Relaxed structures: In0.875Al0.125As/InAs0.4375P0.5625 on In0.625Al0.375As(001)

Each layer is strained to the substrate's lattice, and an alloy is one quasirandom cell.

Bulk In0.875Al0.125As, strained in its (001) plane (In0.875Al0.125As), relaxed in r2SCAN+rVV10:
{"group": "C2", "cell": {"a": 11.856, "b": 11.856, "c": 12.29, "beta": 90.0}, "sites": [["Al", "4c", 0.1228, 0.6252, 0.3774], ["As", "2a", 0, 0.2512, 0], ["As", "2a", 0, 0.75, 0], ["As", "2b", 0, 0.2498, 0.5], ["As", "2b", 0, 0.738, 0.5], ["As", "4c", 0.0005, 0.9996, 0.2522], ["As", "4c", 0.0059, 0.5061, 0.2578], ["As", "4c", 0.2432, 0.7447, 0.2598], ["As", "4c", 0.2439, 0.5058, 0.4925], ["As", "4c", 0.2493, 0.4995, 0.998], ["As", "4c", 0.2499, 0.25, 0.2501], ["In", "4c", 0.1227, 0.6246, 0.8726], ["In", "4c", 0.1244, 0.3774, 0.127], ["In", "4c", 0.1247, 0.8728, 0.6224], ["In", "4c", 0.1254, 0.8728, 0.1277], ["In", "4c", 0.1255, 0.3771, 0.623], ["In", "4c", 0.1274, 0.1245, 0.3774], ["In", "4c", 0.1274, 0.1255, 0.8726]]}

Bulk InAs0.4375P0.5625, strained in its (001) plane (7 As, 16 In and 9 P atoms), relaxed in r2SCAN+rVV10:
32
Lattice="8.3835 0 0 0 8.3835 0 0 0 12.0465" pbc="T T T"
In 4.2 4.239 0.792
In 8.378 4.195 0.839
In 4.239 8.336 0.753
In 8.334 8.382 0.8
P 2.112 4.209 2.282
P 6.273 4.206 2.284
As 2.11 8.37 2.282
P 6.271 8.368 2.287
In 6.243 2.097 3.72
In 2.145 2.138 3.775
In 2.097 6.249 3.822
In 6.285 6.285 3.767
P 4.215 2.102 5.261
As 8.365 2.101 5.259
P 4.212 6.282 5.258
P 8.362 6.281 5.255
In 4.24 4.194 6.726
In 4.233 8.382 6.717
In 8.334 4.239 6.773
In 8.34 8.335 6.764
As 2.11 4.207 8.255
P 6.271 4.207 8.26
As 2.11 8.367 8.255
P 6.271 8.368 8.259
In 6.284 2.101 9.702
In 6.241 6.281 9.75
In 2.096 2.095 9.79
In 2.145 6.287 9.837
As 4.217 2.105 11.309
As 8.356 2.107 11.306
P 4.219 6.277 11.306
As 8.36 6.278 11.302

A superlattice of the two layers (3 Al, 33 As, 45 In and 15 P atoms), relaxed in r2SCAN:
96
Lattice="8.3835 0 0 0 8.3835 0 0 0 36.5003" pbc="T T T"
In 4.184 0.003 0.707
Al 4.195 4.191 0.715
In 0.007 8.347 0.727
In 8.378 4.22 0.758
As 2.205 4.183 2.192
As 6.175 4.192 2.189
As 2.1 0.007 2.284
As 6.283 8.382 2.26
In 2.111 2.119 3.831
In 6.272 2.114 3.791
In 2.12 6.262 3.794
In 6.262 6.268 3.788
As 8.379 6.277 5.331
As 4.214 2.095 5.401
As 8.361 2.103 5.375
As 4.195 6.287 5.374
In 4.218 4.207 6.942
In 8.355 4.211 6.931
In 4.216 8.367 6.946
In 8.356 8.361 6.936
As 2.093 4.191 8.449
As 2.102 0.001 8.473
As 6.288 4.294 8.548
As 6.276 8.281 8.571
In 2.12 2.11 10.018
In 6.268 2.109 10.015
In 2.117 6.274 10.019
Al 6.27 6.272 10.018
As 8.283 6.289 11.435
As 0.002 2.09 11.531
As 4.295 6.191 11.523
As 4.195 2.192 11.621
Al 4.209 4.216 13.027
In 8.37 4.215 13.036
In 4.214 8.359 13.042
In 8.361 8.357 13.047
As 2.2 4.218 14.472
As 6.184 4.196 14.499
As 2.096 8.366 14.577
As 6.287 8.382 14.629
In 2.118 2.127 16.084
In 6.267 2.139 16.126
In 6.275 6.247 16.128
In 2.11 6.262 16.122
As 0.01 2.134 17.655
As 4.182 2.117 17.699
As 0.001 6.252 17.676
As 4.192 6.27 17.697
In 8.349 0.008 19.194
In 4.225 8.379 19.227
In 0.011 4.187 19.286
In 4.183 4.2 19.286
P 6.286 4.197 20.735
As 2.089 8.379 20.741
P 6.293 8.38 20.715
P 2.099 4.2 20.769
In 6.257 2.093 22.18
In 6.29 6.291 22.206
In 2.132 2.131 22.257
In 2.093 6.256 22.284
P 4.221 2.1 23.719
As 8.36 2.099 23.742
P 4.219 6.285 23.71
P 8.356 6.283 23.716
In 4.243 4.196 25.189
In 8.333 4.244 25.244
In 8.338 8.329 25.236
In 4.237 8.381 25.18
As 2.111 4.209 26.728
P 6.272 4.209 26.732
As 2.112 8.366 26.722
P 6.271 8.367 26.727
In 6.288 2.097 28.174
In 6.246 6.286 28.223
In 2.092 2.091 28.265
In 2.143 6.292 28.314
As 4.22 2.1 29.778
As 8.352 2.092 29.794
P 4.223 6.283 29.774
As 8.358 6.293 29.79
In 4.206 4.241 31.296
In 4.245 8.334 31.277
In 8.371 4.195 31.356
In 8.327 8.381 31.37
P 2.118 4.212 32.773
P 6.266 4.21 32.803
As 2.134 8.367 32.826
P 6.245 8.365 32.857
In 6.209 2.12 34.266
In 2.176 2.163 34.284
In 2.122 6.224 34.342
In 6.26 6.261 34.326
As 8.381 2.104 35.726
P 8.381 6.272 35.755
P 4.197 2.211 35.851
P 4.193 6.174 35.86
